Relaxed structures: I4/mmm Th2N2Te(101) on P63/mmc MoTe2(0001)

3 cells of Th2N2Te(101) on 8 of MoTe2(0001), with [13-1] along [5-4-10]; the film is strained by +3.4% and −0.1% in the plane and −0.3% along its normal. The learned potential PET-MAD placed the film on the substrate, for up to three pairs of terminations. DFT then relaxed up to 6 Å on each side of the interface, with the rest of the substrate held and the rest of the film rigid, and the same atoms of each slab alone.

The interface (32 Mo, 30 N, 79 Te and 30 Th atoms), relaxed in r2SCAN+rVV10:
171
Lattice="-1.7729 9.2123 0 -8.8645 -3.0708 0 0 0 60.48" pbc="T T F"
Te -7.097 -2.047 7.377
Te -8.87 1.024 7.377
Te -5.324 1.024 7.377
Te -1.778 1.024 7.377
Te -7.097 4.094 7.377
Te -3.551 4.094 7.377
Te -5.324 7.165 7.377
Te -1.778 7.165 7.377
Mo -8.871 -1.023 9.166
Mo -5.326 -1.023 9.166
Mo -7.099 2.048 9.166
Mo -3.553 2.048 9.166
Mo -8.871 5.119 9.166
Mo -5.326 5.119 9.166
Mo -1.78 5.119 9.166
Mo -3.553 8.19 9.166
Te -7.098 -2.047 10.96
Te -8.87 1.024 10.96
Te -5.325 1.024 10.96
Te -1.779 1.024 10.96
Te -7.098 4.094 10.96
Te -3.552 4.094 10.96
Te -5.325 7.165 10.96
Te -1.779 7.165 10.96
Te -8.865 -1.024 14.438
Te -5.319 -1.024 14.438
Te -7.092 2.047 14.438
Te -3.546 2.047 14.438
Te -8.865 5.118 14.438
Te -5.319 5.118 14.438
Te -1.773 5.118 14.438
Te -3.546 8.189 14.438
Mo -7.092 -2.047 16.233
Mo -8.865 1.024 16.233
Mo -5.319 1.024 16.233
Mo -1.773 1.024 16.233
Mo -7.092 4.094 16.233
Mo -3.546 4.094 16.233
Mo -5.319 7.165 16.233
Mo -1.773 7.165 16.233
Te -8.865 -1.024 18.028
Te -5.319 -1.024 18.028
Te -7.092 2.047 18.028
Te -3.546 2.047 18.028
Te -8.865 5.118 18.028
Te -5.319 5.118 18.028
Te -1.773 5.118 18.028
Te -3.546 8.189 18.028
Te -7.092 -2.047 21.557
Te -8.865 1.024 21.557
Te -5.319 1.024 21.557
Te -1.773 1.024 21.557
Te -7.092 4.094 21.557
Te -3.546 4.094 21.557
Te -5.319 7.165 21.557
Te -1.773 7.165 21.557
Mo -8.865 -1.024 23.353
Mo -5.319 -1.024 23.353
Mo -7.092 2.047 23.353
Mo -3.546 2.047 23.353
Mo -8.865 5.118 23.353
Mo -5.319 5.118 23.353
Mo -1.773 5.118 23.353
Mo -3.546 8.189 23.353
Te -7.092 -2.047 25.148
Te -8.865 1.024 25.148
Te -5.319 1.024 25.148
Te -1.773 1.024 25.148
Te -7.092 4.094 25.148
Te -3.546 4.094 25.148
Te -5.319 7.165 25.148
Te -1.773 7.165 25.148
Te -8.841 -1.021 28.648
Te -5.302 -0.997 28.635
Te -3.523 2.045 28.631
Te -7.064 2.053 28.622
Te -8.851 5.121 28.642
Te -1.725 5.133 28.636
Te -3.516 8.186 28.624
Te -5.291 5.128 28.657
Mo -7.054 -2.044 30.429
Mo -8.817 1.046 30.434
Mo -1.765 0.999 30.424
Mo -5.313 1.051 30.44
Mo -7.095 4.074 30.429
Mo -3.472 4.086 30.42
Mo -5.297 7.22 30.427
Mo -1.763 7.175 30.449
Te -5.28 5.132 32.124
Te -8.856 -1.032 32.194
Te -5.3 -0.991 32.234
Te -3.515 2.053 32.226
Te -8.841 5.122 32.233
Te -1.723 5.116 32.236
Te -7.067 2.057 32.267
Te -3.53 8.193 32.258
Th -7.029 -2.013 35.372
Th -1.709 3.088 35.389
Th -5.318 5.034 35.477
N -8.314 -0.148 35.579
N -3.056 4.902 35.584
N -6.558 6.93 35.579
Te -1.179 -0.087 36.513
Te -4.738 1.889 36.553
Te -8.331 3.97 36.551
N -6.684 -1.432 37.495
N -1.37 3.689 37.505
N -4.915 5.732 37.552
Th -4.363 -1.51 37.745
Th -7.904 0.555 37.745
Th -2.598 5.66 37.748
Th -2.222 2.201 39.114
Th -5.778 4.238 39.138
Th -9.318 6.299 39.11
N -8.747 -0.906 39.437
N -3.43 4.202 39.444
N -6.982 6.255 39.443
Te -5.354 0.865 40.401
Te -8.9 2.913 40.401
Te -3.581 8.031 40.401
N -7.291 -2.47 41.374
N -1.973 2.648 41.374
N -5.519 4.695 41.374
Th -8.515 -0.513 41.743
Th -3.196 4.605 41.743
Th -6.742 6.652 41.743
Th -2.833 1.176 42.959
Th -6.379 3.223 42.959
Th -9.925 5.271 42.959
N -0.516 1.081 43.326
N -4.062 3.128 43.326
N -7.607 5.175 43.326
Te -5.987 -0.231 44.299
Te -9.533 1.816 44.299
Te -4.214 6.934 44.299
N -2.606 1.552 45.272
N -6.151 3.599 45.272
N -9.697 5.646 45.272
Th -0.283 1.462 45.641
Th -3.829 3.509 45.641
Th -7.375 5.556 45.641
Th -3.466 0.08 46.857
Th -7.012 2.127 46.857
Th -1.693 7.245 46.857
N -1.149 -0.015 47.223
N -4.694 2.032 47.223
N -8.24 4.079 47.223
Te -6.62 -1.327 48.197
Te -1.301 3.791 48.197
Te -4.847 5.838 48.197
N -3.228 0.483 49.16
N -6.773 2.53 49.16
N -10.319 4.577 49.16
Th -0.881 0.462 49.437
Th -4.427 2.51 49.437
Th -7.973 4.557 49.437
Th -4.059 -0.953 50.859
Th -7.605 1.095 50.859
Th -2.287 6.213 50.859
N -5.272 1.04 51.097
N -8.818 3.087 51.097
N -3.499 8.205 51.097
Te -7.188 -2.305 52.064
Te -1.869 2.812 52.064
Te -5.415 4.86 52.064
Th -1.361 -0.37 53.134
N -3.613 -0.177 53.053
Th -4.907 1.677 53.134
N -7.158 1.87 53.053
Th -8.453 3.724 53.134
N -1.84 6.988 53.053

The strained slab of I4/mmm Th2N2Te(101) alone (30 N, 15 Te and 30 Th atoms), relaxed in r2SCAN+rVV10:
75
Lattice="-1.7729 9.2123 0 -8.8645 -3.0708 0 0 0 30.72" pbc="T T F"
Th -7.06 -2.09 6.503
Th -1.742 3.028 6.503
Th -5.287 5.075 6.503
N -8.349 -0.227 6.617
N -3.03 4.891 6.617
N -6.576 6.938 6.617
Te -1.196 -0.122 7.628
Te -4.742 1.926 7.628
Te -8.287 3.973 7.628
N -6.686 -1.441 8.562
N -1.367 3.677 8.562
N -4.913 5.724 8.562
Th -4.359 -1.506 8.797
Th -7.905 0.541 8.797
Th -2.587 5.659 8.797
Th -2.222 2.195 10.195
Th -5.768 4.242 10.195
Th -9.314 6.289 10.195
N -8.738 -0.9 10.496
N -3.419 4.218 10.496
N -6.965 6.265 10.496
Te -5.341 0.876 11.465
Te -8.887 2.923 11.465
Te -3.568 8.041 11.465
N -7.279 -2.459 12.437
N -1.96 2.659 12.437
N -5.506 4.706 12.437
Th -8.502 -0.502 12.807
Th -3.183 4.616 12.807
Th -6.729 6.663 12.807
Th -2.82 1.187 14.023
Th -6.366 3.234 14.023
Th -9.912 5.281 14.023
N -0.503 1.092 14.389
N -4.049 3.139 14.389
N -7.595 5.186 14.389
Te -5.974 -0.22 15.363
Te -9.52 1.827 15.363
Te -4.201 6.945 15.363
N -2.593 1.563 16.335
N -6.138 3.61 16.335
N -9.684 5.657 16.335
Th -9.135 -1.598 16.705
Th -3.816 3.52 16.705
Th -7.362 5.567 16.705
Th -3.453 0.091 17.92
Th -6.999 2.138 17.92
Th -1.68 7.256 17.92
N -1.136 -0.004 18.287
N -4.682 2.043 18.287
N -8.227 4.09 18.287
Te -6.607 -1.316 19.261
Te -1.288 3.802 19.261
Te -4.834 5.849 19.261
N -3.215 0.494 20.223
N -6.76 2.541 20.223
N -10.306 4.588 20.223
Th -0.868 0.473 20.501
Th -4.414 2.52 20.501
Th -7.96 4.568 20.501
Th -4.047 -0.942 21.923
Th -7.592 1.105 21.923
Th -2.274 6.223 21.923
N -5.259 1.05 22.16
N -8.805 3.098 22.16
N -3.486 8.216 22.16
Te -7.175 -2.295 23.127
Te -1.856 2.823 23.127
Te -5.402 4.87 23.127
N -3.6 -0.166 24.116
N -7.146 1.881 24.116
N -1.827 6.999 24.116
Th -1.348 -0.36 24.198
Th -4.894 1.687 24.198
Th -8.44 3.735 24.198
